Relaxed point defects in Na3ErV2O8 (P21/c)

Each is one defect in a periodic cell, named by the atoms that it adds and removes. Nearby atoms may have rearranged, and its site needn't be the most stable one. Unless it was free, the lattice is the bulk crystal's, which may come from another functional.

Ni in place of one Na atom (Er8Na23NiO64V16, atomic moments summing to 1 μB), relaxed in HSE06:
112
Lattice="0.3869 9.7011 7.142 -0.3869 9.7011 -7.142 -10.543 0 7.1592" pbc="T T T"
O -0.548 8.428 -5.459
O -2.025 10.977 -3.759
O -3.878 8.382 -3.336
O -1.279 8.377 -2.215
Na -0.155 6.209 -2.122
Na -0.158 15.892 -2.13
V -2.928 7.93 -1.982
O -5.208 11.075 -1.85
O -3.151 6.227 -1.721
Na -2.752 11.077 -1.459
O -1.647 13.212 -1.395
O -1.642 3.478 -1.331
O -3.517 8.749 -0.666
O -4.56 13.283 -0.248
Er -2.737 4.856 -0.001
Na -5.484 9.69 -0.002
Na -0.002 9.695 -0.006
Er -2.737 14.549 -0.016
O -6.37 6.114 0.234
O -0.918 6.151 0.187
O -0.927 15.836 0.176
O -1.681 0.915 0.703
O -7.434 10.619 0.723
O -1.909 10.68 0.689
O -3.817 6.157 1.442
Na -8.209 8.371 1.45
O -3.796 15.89 1.429
Na -2.7 18.051 1.428
Na -2.706 8.323 1.491
V 0.003 16.389 1.503
V -5.483 6.611 1.615
V -0.015 6.621 1.567
V -5.463 16.326 1.621
O -2.315 3.426 1.707
O -7.678 13.197 1.732
O -2.312 13.188 1.738
O -5.71 8.315 1.852
O -0.235 8.318 1.852
V -2.458 1.718 1.954
Na -5.266 3.408 2.042
V -7.959 11.508 2.03
V -2.519 11.481 2.003
O -4.11 1.197 2.061
Na -5.268 13.171 2.085
O -4.179 11.028 2.165
O -9.609 11.163 2.318
O -6.103 5.807 2.92
O -0.629 5.773 2.853
O -0.602 15.647 2.86
O -6.042 15.53 2.951
O -7.043 11.017 3.39
O -1.615 10.975 3.372
Na -2.645 14.746 3.43
Na -2.605 4.887 3.513
Er -10.723 9.72 3.546
Er -5.27 9.699 3.577
Er 0.182 9.678 3.608
Na -7.935 14.51 3.641
Na -7.895 4.651 3.724
O -8.925 8.424 3.782
O -3.498 8.382 3.764
O -4.499 3.867 4.202
O -4.437 13.591 4.234
O -9.939 3.751 4.293
O -9.912 13.624 4.3
O -0.931 8.234 4.835
O -6.361 8.37 4.989
Na -5.272 6.227 5.069
V -2.581 7.891 5.124
Na -5.275 15.99 5.112
O -6.43 18.202 5.094
V -8.02 7.917 5.151
V -8.082 17.681 5.2
O -10.306 11.079 5.302
O -4.831 11.083 5.303
O -8.228 6.21 5.415
O -2.863 6.201 5.421
O -8.226 15.972 5.447
V -5.078 3.072 5.533
V -5.058 12.787 5.539
V -10.526 12.777 5.586
Na -7.841 1.348 5.726
V -10.544 3.009 5.651
O -6.745 3.509 5.726
Na -2.332 11.027 5.704
Na -7.835 11.075 5.665
O -6.723 13.241 5.712
O -3.107 8.779 6.431
O -8.632 8.718 6.464
O -8.859 18.483 6.451
O -4.17 13.284 6.92
O -9.613 3.562 6.978
O -9.623 13.248 6.966
Er -7.805 4.85 7.17
Na -5.06 9.705 7.154
Er -7.804 14.542 7.155
O -5.981 6.115 7.402
O -7.024 10.649 7.821
O -8.894 6.187 8.548
O -8.898 15.921 8.485
Na -7.79 8.323 8.614
O -7.39 13.171 8.874
O -5.333 8.324 9.004
V -7.612 11.469 9.136
Na -10.383 3.504 9.282
Na -10.386 13.189 9.275
O -9.261 11.022 9.37
O -6.662 11.017 10.491
Er -4.883 9.699 10.719
O -8.515 8.422 10.913
O -9.993 10.97 12.613
Ni -10.155 9.699 14.299

Ni in place of one Na atom (Er8Na23NiO64V16, charge -1), loosely relaxed in HSE06:
112
Lattice="0.3869 9.7011 7.142 -0.3869 9.7011 -7.142 -10.543 0 7.1592" pbc="T T T"
O -0.626 8.259 -5.205
O -2.064 11.008 -3.697
Er -0.232 9.716 -3.586
O -3.799 8.421 -3.383
Na -0.186 6.156 -2.061
O -1.262 8.351 -2.145
Na -0.138 15.931 -2.059
V -2.928 7.928 -1.99
O -5.253 11.059 -1.837
O -3.175 6.231 -1.719
O -1.706 3.605 -1.452
Na -2.798 11.074 -1.423
O -1.676 13.24 -1.423
O -3.553 8.752 -0.692
O -4.551 13.258 -0.216
Na -5.597 9.543 -0.102
Er -2.741 4.854 0.019
Er -2.74 14.562 0.019
O -6.37 6.096 0.2
O -0.948 6.164 0.25
O -0.934 15.833 0.233
O -7.406 10.65 0.734
O -1.928 10.651 0.679
O -1.772 0.906 0.766
O -3.843 6.197 1.413
O -3.823 15.926 1.374
Na -2.583 18.001 1.38
Na -2.7 8.318 1.468
Na -8.336 8.421 1.471
V -5.511 6.607 1.591
V -0.009 6.626 1.607
V -5.485 16.33 1.569
V -0.006 16.292 1.61
O -2.312 3.452 1.738
O -7.754 13.206 1.718
O -2.313 13.168 1.736
O -5.763 8.308 1.843
O -0.227 8.319 1.875
V -2.507 1.747 2.008
V -7.98 11.513 2.03
V -2.513 11.465 1.999
O -4.172 1.265 2.091
Na -5.32 3.449 2.097
Na -5.296 13.176 2.114
O -4.167 11.032 2.215
O -9.622 11.109 2.309
O -6.112 5.775 2.893
O -0.591 5.782 2.911
O -0.581 15.425 2.902
O -6.072 15.495 2.876
O -1.573 10.997 3.354
O -7.045 11.055 3.393
Na -8.063 14.626 3.513
Na -8.085 4.853 3.553
Er -5.302 9.687 3.558
Er -5.25 19.373 3.564
Na -2.48 4.766 3.654
Na -2.414 14.389 3.719
O -3.5 8.405 3.761
O -8.912 8.493 3.811
O -4.476 3.861 4.24
O -9.949 3.801 4.271
O -9.932 13.588 4.27
O -4.478 13.591 4.267
O -0.921 8.234 4.84
Na -5.257 6.207 5.026
O -6.361 8.35 4.974
Na -5.22 15.892 5.023
O -6.294 18.042 4.987
V -2.576 7.91 5.12
V -8.027 7.944 5.166
V -7.974 17.608 5.155
O -10.333 11.083 5.34
O -4.858 11.071 5.304
O -8.277 6.238 5.4
O -2.857 6.22 5.435
O -8.229 15.903 5.418
V -5.078 3.063 5.563
Na -2.501 11.139 5.584
V -10.554 12.786 5.578
V -5.092 12.77 5.571
Na -7.793 1.332 5.7
V -10.572 3.068 5.655
Na -7.854 11.064 5.663
O -6.734 3.508 5.754
O -6.749 13.197 5.764
O -3.091 8.803 6.424
O -8.573 18.424 6.44
O -8.605 8.75 6.493
Ni -0.113 10.642 6.647
O -4.175 13.246 6.941
O -9.694 3.721 6.974
O -9.668 13.29 6.955
Er -7.826 4.869 7.133
Na -10.513 9.722 7.209
Na -4.989 9.768 7.216
Er -7.826 14.554 7.152
O -5.998 6.141 7.337
O -6.98 10.671 7.799
O -8.883 6.203 8.563
Na -7.78 8.344 8.63
O -8.875 15.891 8.566
O -7.409 13.159 8.872
O -5.35 8.324 8.987
V -7.603 11.451 9.122
Na -10.384 3.472 9.238
O -9.253 10.966 9.282
Na -10.371 13.118 9.287
O -6.669 10.963 10.474
Er -10.302 9.687 10.811
O -8.485 8.394 10.916
O -9.626 11.073 12.381
